Relaxed structures from a DFT study of N2O adsorbed on α-cristobalite SiO2(101) with 2.4 OSiMe3 and 2.4 OH per nm²

They can include metastable forms and reference structures, such as a clean host or a free molecule. Learned potentials proposed many of the starting structures, and made any amorphous part.

A slab (C12H48N2O65Si36), relaxed in r2SCAN+rVV10 with the first 40 atoms held:
163
Lattice="12.8567 0 0 -2.0524 12.6918 0 0 0 29" pbc="T T F"
H 7.08 2.814 5
H 3.353 5.987 5
H -0.375 9.16 5
H 8.755 12.333 5
H 1.73 0.184 5.474
H 10.859 3.357 5.474
H 7.132 6.53 5.474
H 3.405 9.703 5.474
O 5.86 1.102 6.332
O 2.133 4.275 6.332
O 11.262 7.448 6.332
O 7.535 10.621 6.332
Si 6.589 2.542 6.355
Si 2.862 5.715 6.355
Si -0.866 8.888 6.355
Si 8.264 12.061 6.355
Si 2.254 0.294 6.843
O 9.267 0.518 6.773
Si 11.383 3.467 6.843
O 5.539 3.691 6.773
Si 7.656 6.64 6.843
O 1.812 6.864 6.773
Si 3.929 9.813 6.843
O 10.941 10.037 6.773
O 0 2.816 6.898
O 9.129 5.989 6.898
O 5.402 9.162 6.898
O 1.675 12.335 6.898
Si 5.232 0.017 7.345
O 2.383 1.84 7.29
Si 1.505 3.19 7.345
O 11.512 5.013 7.29
Si 10.634 6.363 7.345
O 7.785 8.186 7.29
Si 6.907 9.536 7.345
O 4.058 11.358 7.29
O 7.806 2.577 7.414
O 4.078 5.75 7.414
O 0.351 8.923 7.414
O 9.48 12.096 7.414
Si 9.104 1.723 7.833
Si 5.376 4.891 7.845
Si 1.65 8.068 7.842
O 10.411 2.672 7.866
O 6.681 5.845 7.866
O 2.956 9.017 7.865
Si 10.777 11.235 7.852
O -0.774 12.189 7.866
O 5.28 0.642 8.832
O 1.533 3.804 8.847
O 10.679 7.001 8.829
O 6.922 10.143 8.852
O 8.883 1.123 9.308
O 5.179 4.281 9.326
O 1.449 7.483 9.33
O 10.57 10.644 9.341
O 9.579 5.082 10.206
O 2.114 11.42 10.229
Si 4.832 0.201 10.316
O 0.48 1.896 10.288
Si 10.233 6.558 10.316
O 5.854 8.243 10.296
Si 1.121 3.377 10.351
Si 6.495 9.724 10.356
O 11.094 0.572 10.653
Si 9.602 1.171 10.747
O 7.371 3.736 10.731
O 3.626 6.941 10.744
Si 5.866 4.315 10.788
Si 2.129 7.536 10.792
O -0.121 10.099 10.756
Si -1.628 10.675 10.818
O 3.722 1.232 10.87
O 9.13 7.586 10.888
O 0.019 4.396 10.955
O 5.4 10.752 10.956
Si 8.868 4.066 11.249
O 6.098 0.253 11.311
Si 12.551 0.888 11.284
O 9.706 2.686 11.313
O 2.4 3.435 11.334
O 5.944 5.832 11.349
O 11.507 6.592 11.303
Si 5.114 7.219 11.31
O 7.768 9.774 11.346
Si 1.371 10.436 11.282
O 2.192 9.047 11.377
O -1.546 12.189 11.394
O 8.718 0.274 11.739
Si 3.632 2.519 11.846
O 4.989 3.397 11.781
O 1.25 6.619 11.776
O 10.346 9.759 11.809
Si -0.1 5.734 11.859
Si 8.997 8.867 11.873
Si 5.308 12.095 11.856
O 12.456 1.496 12.784
O 8.906 4.676 12.751
O 5.126 7.76 12.833
O 1.372 11.091 12.77
H 12.09 2.379 12.896
H 8.4 5.475 12.927
H 0.979 11.964 12.881
H 4.522 8.452 13.122
O 3.393 1.991 13.345
O -0.313 5.35 13.406
O 8.745 8.352 13.367
O 5.129 11.777 13.422
H 0.006 8.416 13.544
H 7.677 2.24 13.575
H 11.149 8.145 13.848
H 6.024 1.813 14.019
H 3.758 4.971 14.132
H 9.945 0.738 14.227
H 6.726 6.136 14.237
H 6.313 9.803 14.199
C -0.714 8.052 14.284
C 7.062 1.788 14.357
H 0.88 3.527 14.435
N 3.128 9.279 14.447
Si 7.623 0.047 14.718
H 5.173 4.068 14.667
Si -0.279 6.31 14.774
H 2.168 6.682 14.759
H 7.866 11.753 14.758
C 9.477 0.044 14.929
Si 3.171 2.661 14.857
C 4.12 4.264 14.883
Si 8.05 8.133 14.855
H 0.861 1.867 15.03
H 8.254 5.622 14.998
C 7.463 6.371 15.012
C 1.346 2.839 15.143
H -0.662 8.725 15.143
C 6.602 9.271 15.105
N 2.357 9.812 15.067
H 7.149 2.426 15.241
H 5.73 8.706 15.442
C 1.432 6.375 15.505
H 10.387 5.465 15.553
O 1.555 10.367 15.725
H 9.751 0.361 15.94
H 4.065 4.76 15.855
H 1.756 5.426 15.928
H 6.841 10.011 15.869
H 3.479 0.466 15.955
C 11.4 5.492 15.957
H 6.943 6.269 15.969
H 9.695 9.549 16.029
C 3.838 1.483 16.129
H 4.926 1.463 16.145
H 11.717 4.458 16.116
H 3.614 12.046 16.059
H 1.145 3.2 16.155
H 10.158 7.851 16.175
C 9.311 8.534 16.164
C 4.694 12.044 16.207
H 1.443 7.118 16.309
H 5.005 11.022 16.419
H 11.372 5.986 16.93
H 3.496 1.784 17.123
H 8.831 8.491 17.145
H 4.901 12.649 17.094

A slab (C12H48N2O65Si36), relaxed in r2SCAN+rVV10 with the first 40 atoms held:
163
Lattice="12.8567 0 0 -2.0524 12.6918 0 0 0 29" pbc="T T F"
H 7.08 2.814 5
H 3.353 5.987 5
H -0.375 9.16 5
H 8.755 12.333 5
H 1.73 0.184 5.474
H 10.859 3.357 5.474
H 7.132 6.53 5.474
H 3.405 9.703 5.474
O 5.86 1.102 6.332
O 2.133 4.275 6.332
O 11.262 7.448 6.332
O 7.535 10.621 6.332
Si 6.589 2.542 6.355
Si 2.862 5.715 6.355
Si -0.866 8.888 6.355
Si 8.264 12.061 6.355
Si 2.254 0.294 6.843
O 9.267 0.518 6.773
Si 11.383 3.467 6.843
O 5.539 3.691 6.773
Si 7.656 6.64 6.843
O 1.812 6.864 6.773
Si 3.929 9.813 6.843
O 10.941 10.037 6.773
O 0 2.816 6.898
O 9.129 5.989 6.898
O 5.402 9.162 6.898
O 1.675 12.335 6.898
Si 5.232 0.017 7.345
O 2.383 1.84 7.29
Si 1.505 3.19 7.345
O 11.512 5.013 7.29
Si 10.634 6.363 7.345
O 7.785 8.186 7.29
Si 6.907 9.536 7.345
O 4.058 11.358 7.29
O 7.806 2.577 7.414
O 4.078 5.75 7.414
O 0.351 8.923 7.414
O 9.48 12.096 7.414
Si 9.104 1.723 7.832
Si 5.377 4.891 7.846
Si 1.649 8.068 7.841
O 10.411 2.671 7.866
O 6.681 5.845 7.866
O 2.956 9.017 7.866
Si 10.777 11.235 7.853
O -0.774 12.189 7.866
O 5.279 0.638 8.834
O 1.535 3.802 8.848
O 10.682 6.999 8.83
O 6.922 10.15 8.849
O 8.878 1.123 9.306
O 5.182 4.289 9.331
O 1.44 7.483 9.328
O 10.578 10.642 9.343
O 9.576 5.083 10.206
O 2.104 11.424 10.238
Si 4.828 0.202 10.319
O 0.476 1.896 10.289
Si 10.232 6.558 10.316
O 5.842 8.246 10.273
Si 6.489 9.726 10.349
Si 1.117 3.377 10.351
O 11.09 0.572 10.648
Si 9.598 1.171 10.744
O 7.366 3.75 10.749
O 3.619 6.933 10.723
Si 5.859 4.326 10.798
Si 2.124 7.534 10.787
O -0.123 10.097 10.781
Si -1.63 10.675 10.826
O 3.722 1.238 10.871
O 0.015 4.399 10.948
O 9.127 7.588 10.882
O 5.393 10.75 10.955
O 6.094 0.252 11.315
Si 12.545 0.888 11.284
O 9.701 2.686 11.311
O 2.393 3.435 11.34
Si 8.869 4.07 11.254
O 11.501 6.591 11.309
Si 5.101 7.229 11.293
O 7.757 9.769 11.344
Si 1.375 10.432 11.293
O 5.928 5.842 11.365
O 2.2 9.044 11.37
O -1.552 12.19 11.397
O 8.715 0.272 11.736
Si 3.628 2.522 11.85
O 4.981 3.405 11.786
O 1.245 6.622 11.775
O 10.334 9.761 11.812
Si -0.102 5.733 11.86
Si 8.988 8.865 11.871
Si 5.306 12.094 11.857
O 12.442 1.497 12.783
O 8.924 4.678 12.755
O 5.092 7.805 12.807
O 1.396 11.075 12.787
H 12.069 2.377 12.894
H 8.43 5.484 12.936
H 1.024 11.955 12.907
H 4.595 8.606 13.001
O 3.392 1.99 13.349
O -0.309 5.341 13.406
O 8.725 8.341 13.361
O 5.133 11.766 13.421
H 7.699 2.23 13.59
H -0.015 8.41 13.559
H 11.126 8.11 13.83
H 6.031 1.815 13.987
H 3.725 4.984 14.112
H 9.953 0.553 14.176
H 6.726 6.112 14.242
H 6.356 9.869 14.24
C -0.744 8.033 14.284
C 7.059 1.78 14.353
H 0.863 3.515 14.436
O 3.046 9.199 14.506
H 5.15 4.094 14.647
Si 7.6 0.035 14.728
Si -0.297 6.295 14.777
H 2.146 6.706 14.809
Si 3.163 2.672 14.856
C 4.097 4.285 14.866
Si 8.033 8.122 14.852
C 9.445 0.035 14.991
H 0.862 1.855 15.032
H 8.255 5.61 15.009
C 7.46 6.357 15.016
C 1.337 2.832 15.143
H -0.721 8.704 15.145
C 6.563 9.234 15.1
H 7.817 11.725 15.063
H 7.127 2.415 15.241
N 2.254 9.759 15.175
H 5.665 8.644 15.293
H 10.366 5.43 15.517
C 1.402 6.369 15.534
H 4.041 4.786 15.835
N 1.501 10.284 15.824
H 9.686 0.564 15.918
H 1.732 5.414 15.939
C 11.37 5.467 15.941
H 3.475 0.499 15.999
H 6.938 6.259 15.973
H 9.683 9.55 16.01
H 6.734 9.882 15.961
H 3.562 12.055 16.032
C 3.844 1.517 16.141
H 4.932 1.491 16.142
H 11.694 4.436 16.107
H 1.135 3.191 16.155
H 10.14 7.854 16.168
C 9.295 8.539 16.154
C 4.64 12.027 16.193
H 1.388 7.091 16.357
H 4.926 10.992 16.381
H 11.318 5.963 16.912
H 3.52 1.844 17.133
H 8.818 8.504 17.138
H 4.85 12.606 17.096

A slab (C12H48N2O65Si36), relaxed in r2SCAN+rVV10 with the first 40 atoms held:
163
Lattice="12.8567 0 0 -2.0524 12.6918 0 0 0 29" pbc="T T F"
H 7.08 2.814 5
H 3.353 5.987 5
H -0.375 9.16 5
H 8.755 12.333 5
H 1.73 0.184 5.474
H 10.859 3.357 5.474
H 7.132 6.53 5.474
H 3.405 9.703 5.474
O 5.86 1.102 6.332
O 2.133 4.275 6.332
O 11.262 7.448 6.332
O 7.535 10.621 6.332
Si 6.589 2.542 6.355
Si 2.862 5.715 6.355
Si -0.866 8.888 6.355
Si 8.264 12.061 6.355
Si 2.254 0.294 6.843
O 9.267 0.518 6.773
Si 11.383 3.467 6.843
O 5.539 3.691 6.773
Si 7.656 6.64 6.843
O 1.812 6.864 6.773
Si 3.929 9.813 6.843
O 10.941 10.037 6.773
O 0 2.816 6.898
O 9.129 5.989 6.898
O 5.402 9.162 6.898
O 1.675 12.335 6.898
Si 5.232 0.017 7.345
O 2.383 1.84 7.29
Si 1.505 3.19 7.345
O 11.512 5.013 7.29
Si 10.634 6.363 7.345
O 7.785 8.186 7.29
Si 6.907 9.536 7.345
O 4.058 11.358 7.29
O 7.806 2.577 7.414
O 4.078 5.75 7.414
O 0.351 8.923 7.414
O 9.48 12.096 7.414
Si 9.104 1.723 7.833
Si 5.377 4.891 7.847
Si 1.649 8.068 7.841
O 10.411 2.671 7.866
O 6.681 5.845 7.866
O 2.956 9.016 7.866
Si 10.777 11.235 7.853
O -0.774 12.189 7.866
O 5.279 0.638 8.834
O 1.535 3.801 8.848
O 10.68 7 8.829
O 6.922 10.149 8.849
O 8.879 1.124 9.307
O 5.182 4.29 9.332
O 1.437 7.481 9.327
O 10.578 10.641 9.342
O 9.596 5.07 10.204
O 2.118 11.412 10.235
Si 4.836 0.193 10.319
O 0.491 1.886 10.289
Si 10.243 6.55 10.316
O 5.859 8.233 10.271
Si 6.498 9.716 10.349
Si 1.126 3.37 10.352
O 11.097 0.575 10.641
Si 9.602 1.166 10.744
O 7.373 3.755 10.739
O 3.626 6.933 10.707
Si 5.864 4.321 10.797
Si 2.13 7.526 10.784
O -0.116 10.097 10.773
Si -1.626 10.668 10.824
O 3.728 1.223 10.88
O 9.134 7.569 10.893
O 0.022 4.385 10.957
O 5.399 10.731 10.966
O 6.107 0.242 11.308
Si 12.551 0.883 11.282
O 9.697 2.677 11.322
O 2.407 3.43 11.332
Si 8.875 4.066 11.253
O 11.519 6.587 11.299
Si 5.105 7.224 11.289
O 7.771 9.759 11.338
Si 1.381 10.426 11.29
O 5.925 5.834 11.374
O 2.201 9.035 11.371
O -1.554 12.181 11.402
O 8.727 0.253 11.731
Si 3.637 2.513 11.85
O 4.994 3.39 11.782
O 1.26 6.605 11.773
O 10.346 9.746 11.808
Si -0.091 5.724 11.859
Si 8.997 8.854 11.873
Si 5.314 12.083 11.857
O 12.446 1.493 12.781
O 8.924 4.683 12.752
O 5.083 7.807 12.8
O 1.401 11.069 12.782
H 12.074 2.374 12.892
H 8.432 5.491 12.924
H 1.019 11.944 12.906
H 4.592 8.614 12.986
O 3.395 1.99 13.351
O -0.307 5.338 13.405
O 8.731 8.339 13.365
O 5.138 11.765 13.423
H 7.685 2.226 13.568
H -0.013 8.402 13.564
H 11.127 8.111 13.831
H 6.022 1.81 13.983
H 3.714 4.985 14.108
H 9.954 0.56 14.164
H 6.71 6.12 14.209
H 6.371 9.874 14.221
C 7.053 1.782 14.341
C -0.745 8.027 14.287
H 0.861 3.509 14.433
O 3.043 9.187 14.496
H 5.144 4.101 14.639
Si 7.602 0.041 14.725
Si -0.305 6.288 14.779
H 2.136 6.696 14.826
Si 8.025 8.115 14.848
Si 3.163 2.673 14.856
C 4.091 4.289 14.862
C 9.448 0.05 14.986
H 0.864 1.848 15.025
H 8.219 5.6 15
C 7.433 6.355 14.996
C 1.335 2.827 15.14
H -0.719 8.699 15.148
C 6.569 9.246 15.088
H 7.823 11.742 15.07
H 7.127 2.426 15.222
N 2.259 9.756 15.166
H 5.663 8.67 15.286
H 10.351 5.422 15.503
C 1.389 6.36 15.547
H 4.037 4.791 15.83
N 1.511 10.29 15.815
H 9.689 0.592 15.906
C 11.354 5.454 15.931
H 6.894 6.26 15.944
H 6.747 9.901 15.942
H 3.479 0.501 15.999
H 1.716 5.406 15.954
H 9.664 9.528 16.038
H 3.569 12.055 16.032
C 3.845 1.521 16.142
H 4.934 1.497 16.144
H 11.675 4.421 16.089
H 1.129 3.183 16.152
H 10.128 7.831 16.171
C 9.28 8.513 16.163
C 4.646 12.035 16.194
H 1.37 7.083 16.369
H 4.939 11.003 16.387
H 11.3 5.941 16.907
H 3.519 1.847 17.134
H 8.798 8.46 17.144
H 4.852 12.619 17.095

A slab (C12H48N2O65Si36), relaxed in r2SCAN+rVV10 with the first 40 atoms held:
163
Lattice="12.8567 0 0 -2.0524 12.6918 0 0 0 29" pbc="T T F"
H 7.08 2.814 5
H 3.353 5.987 5
H -0.375 9.16 5
H 8.755 12.333 5
H 1.73 0.184 5.474
H 10.859 3.357 5.474
H 7.132 6.53 5.474
H 3.405 9.703 5.474
O 5.86 1.102 6.332
O 2.133 4.275 6.332
O 11.262 7.448 6.332
O 7.535 10.621 6.332
Si 6.589 2.542 6.355
Si 2.862 5.715 6.355
Si -0.866 8.888 6.355
Si 8.264 12.061 6.355
Si 2.254 0.294 6.843
O 9.267 0.518 6.773
Si 11.383 3.467 6.843
O 5.539 3.691 6.773
Si 7.656 6.64 6.843
O 1.812 6.864 6.773
Si 3.929 9.813 6.843
O 10.941 10.037 6.773
O 0 2.816 6.898
O 9.129 5.989 6.898
O 5.402 9.162 6.898
O 1.675 12.335 6.898
Si 5.232 0.017 7.345
O 2.383 1.84 7.29
Si 1.505 3.19 7.345
O 11.512 5.013 7.29
Si 10.634 6.363 7.345
O 7.785 8.186 7.29
Si 6.907 9.536 7.345
O 4.058 11.358 7.29
O 7.806 2.577 7.414
O 4.078 5.75 7.414
O 0.351 8.923 7.414
O 9.48 12.096 7.414
Si 9.104 1.723 7.833
Si 5.376 4.891 7.845
Si 1.65 8.068 7.842
O 10.411 2.672 7.866
O 6.681 5.845 7.866
O 2.956 9.017 7.865
Si 10.777 11.235 7.852
O -0.774 12.188 7.866
O 5.281 0.641 8.833
O 1.533 3.804 8.847
O 10.679 7.001 8.829
O 6.921 10.143 8.852
O 8.883 1.123 9.307
O 5.179 4.281 9.326
O 1.449 7.483 9.33
O 10.57 10.644 9.341
O 9.581 5.081 10.205
O 2.115 11.419 10.229
Si 4.833 0.2 10.317
O 0.482 1.895 10.289
Si 10.234 6.558 10.315
O 5.854 8.243 10.295
Si 1.122 3.377 10.351
Si 6.495 9.724 10.356
O 11.095 0.572 10.651
Si 9.603 1.172 10.746
O 7.372 3.737 10.731
O 3.626 6.942 10.743
Si 5.866 4.316 10.788
Si 2.13 7.536 10.792
O -0.121 10.099 10.755
Si -1.628 10.674 10.818
O 3.723 1.231 10.871
O 9.13 7.584 10.889
O 0.019 4.395 10.956
O 5.401 10.752 10.958
Si 8.869 4.066 11.248
O 6.099 0.252 11.312
Si 12.551 0.887 11.284
O 9.707 2.686 11.312
O 2.402 3.435 11.334
O 5.944 5.832 11.349
O 11.508 6.592 11.302
Si 5.115 7.219 11.309
O 7.77 9.773 11.345
Si 1.371 10.436 11.282
O 2.191 9.046 11.378
O -1.547 12.187 11.395
O 8.719 0.274 11.739
Si 3.634 2.519 11.846
O 4.99 3.397 11.781
O 1.251 6.618 11.776
O 10.347 9.757 11.809
Si -0.099 5.733 11.859
Si 8.997 8.866 11.873
Si 5.31 12.095 11.858
O 8.907 4.677 12.75
O 12.454 1.494 12.784
O 5.127 7.761 12.832
O 1.371 11.091 12.77
H 12.086 2.377 12.896
H 8.402 5.477 12.925
H 0.977 11.963 12.88
H 4.524 8.455 13.12
O 3.394 1.992 13.346
O -0.313 5.351 13.407
O 8.742 8.351 13.367
O 5.133 11.777 13.424
H 0.007 8.416 13.544
H 7.679 2.241 13.579
H 11.149 8.146 13.847
H 6.023 1.814 14.01
H 3.754 4.975 14.126
H 9.947 0.688 14.203
H 6.727 6.131 14.237
H 6.321 9.815 14.211
C -0.715 8.052 14.283
C 7.058 1.789 14.356
H 0.879 3.527 14.433
N 3.124 9.278 14.447
Si 7.617 0.048 14.722
H 5.171 4.074 14.662
Si -0.28 6.31 14.774
H 2.166 6.683 14.763
C 9.468 0.05 14.95
Si 3.171 2.665 14.856
C 4.118 4.27 14.879
Si 8.047 8.129 14.855
H 7.856 11.748 14.861
H 0.863 1.868 15.028
H 8.256 5.617 14.998
C 7.464 6.367 15.011
C 1.345 2.841 15.141
H -0.663 8.725 15.142
C 6.595 9.261 15.108
N 2.354 9.811 15.066
H 7.138 2.428 15.241
H 5.718 8.688 15.416
C 1.429 6.375 15.508
H 10.385 5.465 15.55
O 1.552 10.367 15.724
H 4.063 4.768 15.849
H 9.73 0.444 15.936
H 1.753 5.426 15.93
H 6.82 9.982 15.894
H 3.48 0.473 15.961
C 11.397 5.491 15.955
H 6.944 6.264 15.969
H 9.691 9.549 16.029
C 3.839 1.491 16.131
H 4.928 1.472 16.147
H 11.715 4.457 16.113
H 3.601 12.047 16.054
H 1.144 3.202 16.153
H 10.159 7.853 16.171
C 9.31 8.532 16.163
C 4.681 12.042 16.205
H 1.439 7.118 16.312
H 4.99 11.018 16.413
H 11.367 5.985 16.928
H 3.498 1.796 17.124
H 8.832 8.485 17.145
H 4.885 12.642 17.096

A slab (C12H48N2O65Si36), relaxed in r2SCAN+rVV10 with the first 40 atoms held:
163
Lattice="12.8567 0 0 -2.0524 12.6918 0 0 0 29" pbc="T T F"
H 7.08 2.814 5
H 3.353 5.987 5
H -0.375 9.16 5
H 8.755 12.333 5
H 1.73 0.184 5.474
H 10.859 3.357 5.474
H 7.132 6.53 5.474
H 3.405 9.703 5.474
O 5.86 1.102 6.332
O 2.133 4.275 6.332
O 11.262 7.448 6.332
O 7.535 10.621 6.332
Si 6.589 2.542 6.355
Si 2.862 5.715 6.355
Si -0.866 8.888 6.355
Si 8.264 12.061 6.355
Si 2.254 0.294 6.843
O 9.267 0.518 6.773
Si 11.383 3.467 6.843
O 5.539 3.691 6.773
Si 7.656 6.64 6.843
O 1.812 6.864 6.773
Si 3.929 9.813 6.843
O 10.941 10.037 6.773
O 0 2.816 6.898
O 9.129 5.989 6.898
O 5.402 9.162 6.898
O 1.675 12.335 6.898
Si 5.232 0.017 7.345
O 2.383 1.84 7.29
Si 1.505 3.19 7.345
O 11.512 5.013 7.29
Si 10.634 6.363 7.345
O 7.785 8.186 7.29
Si 6.907 9.536 7.345
O 4.058 11.358 7.29
O 7.806 2.577 7.414
O 4.078 5.75 7.414
O 0.351 8.923 7.414
O 9.48 12.096 7.414
Si 9.104 1.723 7.833
Si 5.376 4.891 7.848
Si 1.648 8.069 7.838
O 10.41 2.671 7.867
O 6.681 5.845 7.866
O 2.957 9.016 7.866
Si 10.778 11.234 7.856
O -0.774 12.19 7.865
O 5.283 0.635 8.834
O 1.527 3.802 8.849
O 10.67 7 8.83
O 6.938 10.15 8.846
O 8.882 1.118 9.306
O 5.18 4.29 9.333
O 1.424 7.487 9.322
O 10.591 10.642 9.348
O 9.568 5.094 10.223
O 2.088 11.428 10.239
Si 4.813 0.205 10.315
O 0.462 1.905 10.297
Si 10.228 6.569 10.322
O 5.845 8.246 10.265
Si 6.494 9.723 10.34
Si 1.107 3.385 10.355
O 11.084 0.57 10.671
Si 9.595 1.176 10.748
O 3.616 6.928 10.678
O 3.715 1.255 10.85
O 7.358 3.756 10.755
Si 5.851 4.328 10.804
Si 2.124 7.532 10.773
O -0.123 10.097 10.819
Si -1.629 10.68 10.838
O 9.127 7.599 10.895
O 5.386 10.755 10.913
O 0.006 4.405 10.956
O 6.076 0.249 11.32
Si 12.542 0.895 11.297
O 9.695 2.691 11.307
O 2.385 3.443 11.341
Si 8.861 4.074 11.264
O 11.505 6.606 11.303
Si 5.088 7.228 11.273
Si 1.383 10.43 11.308
O 5.915 5.845 11.371
O 2.214 9.042 11.359
O 7.744 9.772 11.355
O -1.552 12.198 11.401
O 8.698 0.282 11.74
Si 3.618 2.526 11.847
O 4.973 3.409 11.794
O 1.252 6.62 11.765
O 10.321 9.777 11.82
Si 5.298 12.089 11.823
Si -0.103 5.745 11.863
Si 8.981 8.874 11.888
O 12.447 1.498 12.799
O 8.915 4.658 12.774
O 5.032 7.817 12.784
O 1.454 11.059 12.804
H 12.114 2.392 12.919
H 4.627 8.678 12.925
H 8.432 5.464 12.978
H 1.095 11.94 12.95
O 3.383 1.968 13.332
O -0.309 5.378 13.414
O 8.712 8.36 13.378
O 5.136 11.708 13.382
H 0.008 8.475 13.495
H 7.779 2.204 13.811
H 11.174 8.164 13.89
H 6.087 1.733 14.005
H 9.987 0.379 14.285
H 6.849 6.04 14.347
C -0.665 8.096 14.271
H 6.315 9.805 14.282
H 3.939 4.833 14.383
C 7.078 1.672 14.459
H 0.981 3.566 14.485
H 2.261 6.753 14.52
Si 5.568 12.61 14.701
Si -0.169 6.37 14.758
H 3.322 10.727 14.791
Si 3.195 2.519 14.897
H 5.293 3.822 14.885
Si 8.056 8.131 14.887
H 0.824 1.91 15.073
C 4.244 4.049 15.081
H 8.434 5.638 15.057
C 7.598 6.337 15.089
H -0.581 8.775 15.123
C 6.496 9.125 15.113
H 7.766 11.53 15.136
C 7.379 12.546 15.066
C 1.389 2.837 15.187
H 5.641 8.452 15.18
C 1.599 6.446 15.333
H 7.054 2.197 15.418
H 1.961 5.498 15.728
H 10.557 5.563 15.718
H 3.174 0.242 15.818
C 3.571 10.827 15.844
H 4.804 0.918 15.918
H 9.625 0.356 16.016
C 3.745 1.151 16.023
C 11.596 5.6 16.049
H 6.535 9.715 16.031
H 9.649 9.676 15.978
N 4.637 11.81 15.984
H 4.174 4.463 16.09
H 7.12 6.218 16.066
H 1.685 7.192 16.128
H 1.224 3.211 16.202
H 11.916 4.574 16.242
H 10.188 8.008 16.17
C 9.311 8.652 16.155
H 3.891 9.866 16.254
H 2.699 11.154 16.411
H 11.632 6.145 16.995
H 3.57 1.416 17.069
H 8.855 8.622 17.149
N 4.995 12.21 17.213
O 4.386 11.687 18.132

A slab (C12H48N2O65Si36), relaxed in r2SCAN+rVV10 with the first 40 atoms held:
163
Lattice="12.8567 0 0 -2.0524 12.6918 0 0 0 29" pbc="T T F"
H 7.08 2.814 5
H 3.353 5.987 5
H -0.375 9.16 5
H 8.755 12.333 5
H 1.73 0.184 5.474
H 10.859 3.357 5.474
H 7.132 6.53 5.474
H 3.405 9.703 5.474
O 5.86 1.102 6.332
O 2.133 4.275 6.332
O 11.262 7.448 6.332
O 7.535 10.621 6.332
Si 6.589 2.542 6.355
Si 2.862 5.715 6.355
Si -0.866 8.888 6.355
Si 8.264 12.061 6.355
Si 2.254 0.294 6.843
O 9.267 0.518 6.773
Si 11.383 3.467 6.843
O 5.539 3.691 6.773
Si 7.656 6.64 6.843
O 1.812 6.864 6.773
Si 3.929 9.813 6.843
O 10.941 10.037 6.773
O 0 2.816 6.898
O 9.129 5.989 6.898
O 5.402 9.162 6.898
O 1.675 12.335 6.898
Si 5.232 0.017 7.345
O 2.383 1.84 7.29
Si 1.505 3.19 7.345
O 11.512 5.013 7.29
Si 10.634 6.363 7.345
O 7.785 8.186 7.29
Si 6.907 9.536 7.345
O 4.058 11.358 7.29
O 7.806 2.577 7.414
O 4.078 5.75 7.414
O 0.351 8.923 7.414
O 9.48 12.096 7.414
Si 9.104 1.723 7.834
Si 5.377 4.892 7.847
Si 1.648 8.068 7.84
O 10.411 2.671 7.866
O 6.681 5.846 7.866
O 2.956 9.016 7.866
Si 10.778 11.235 7.857
O -0.774 12.19 7.865
O 5.278 0.625 8.838
O 1.536 3.805 8.842
O 10.677 7.002 8.83
O 6.931 10.159 8.844
O 8.875 1.127 9.309
O 5.186 4.301 9.337
O 1.421 7.48 9.322
O 10.591 10.647 9.352
O 9.534 5.112 10.207
Si 4.803 0.236 10.329
O 0.448 1.916 10.292
Si 1.086 3.399 10.339
Si 10.205 6.581 10.314
O 5.783 8.291 10.253
Si 6.46 9.757 10.336
O 2.05 11.471 10.294
O 11.068 0.583 10.678
O 3.588 6.921 10.721
Si 9.58 1.192 10.755
O 3.719 1.323 10.822
O 7.342 3.773 10.797
Si 5.844 4.369 10.812
Si 2.099 7.54 10.783
O -0.024 4.436 10.89
O 9.106 7.626 10.864
O -0.144 10.105 10.857
Si -1.648 10.693 10.85
O 5.372 10.806 10.909
O 6.06 0.289 11.336
Si 12.527 0.91 11.299
O 9.693 2.713 11.301
O 2.346 3.481 11.345
Si 8.856 4.093 11.269
O 11.46 6.608 11.326
Si 5.066 7.263 11.277
O 2.2 9.055 11.345
Si 1.364 10.442 11.345
O 5.921 5.894 11.356
O 7.706 9.779 11.359
O -1.571 12.212 11.41
O 8.681 0.316 11.754
Si 3.599 2.58 11.827
O 4.936 3.486 11.808
Si -0.133 5.74 11.842
O 1.204 6.645 11.776
O 10.286 9.797 11.829
Si 8.95 8.885 11.874
Si 5.279 12.123 11.852
O 12.436 1.53 12.795
O 8.946 4.698 12.771
O 5.035 7.858 12.787
H 12.05 2.405 12.903
H 4.643 8.726 12.928
O 1.443 11.003 12.862
H 8.45 5.497 12.969
H 1.093 11.865 13.118
O 3.357 2.023 13.314
O -0.323 5.285 13.374
O 8.682 8.34 13.358
O 5.11 11.73 13.399
H 7.535 2.205 13.629
H -0.119 8.385 13.63
H 11.032 7.99 13.855
H 5.865 1.733 13.963
H 6.671 6.085 14.134
H 6.36 9.918 14.241
H 9.803 0.545 14.311
C -0.842 7.938 14.32
C 6.88 1.724 14.36
H 3.806 4.883 14.377
H 0.896 3.478 14.557
H 2.097 6.695 14.722
Si -0.322 6.21 14.765
Si 7.954 8.096 14.829
Si 5.387 12.684 14.751
Si 3.14 2.564 14.85
H 5.187 3.908 14.868
H 8.144 5.585 15.006
C 7.354 6.335 14.951
C 9.267 0.053 15.125
H 0.807 1.794 15.05
C 4.135 4.107 15.073
C 6.506 9.236 15.078
H 0.384 10.462 15.069
C 1.338 2.73 15.219
H -0.866 8.561 15.216
H 5.584 8.667 15.206
H 6.894 2.334 15.267
H 7.662 11.763 15.275
N 0.562 12.497 15.348
H -1.123 11.297 15.418
H 10.371 5.282 15.508
C 1.393 6.332 15.476
C -0.069 11.232 15.694
H 3.384 11.699 15.751
C 11.377 5.34 15.931
H 1.77 5.39 15.869
H 6.77 6.247 15.873
H 9.437 0.64 16.033
O 3.83 1.502 15.964
H 6.655 9.839 15.975
H 11.721 4.316 16.098
H 4.051 4.506 16.085
H 9.618 9.446 16.069
C 4.38 11.942 16.123
H 10.019 7.729 16.187
C 9.198 8.442 16.172
N 3.221 0.295 16.296
H 1.185 3.046 16.253
H 1.391 7.056 16.296
H 4.822 11.026 16.515
H 0.04 10.99 16.753
H 11.316 5.833 16.903
H 4.256 12.646 16.948
H 8.693 8.393 17.141
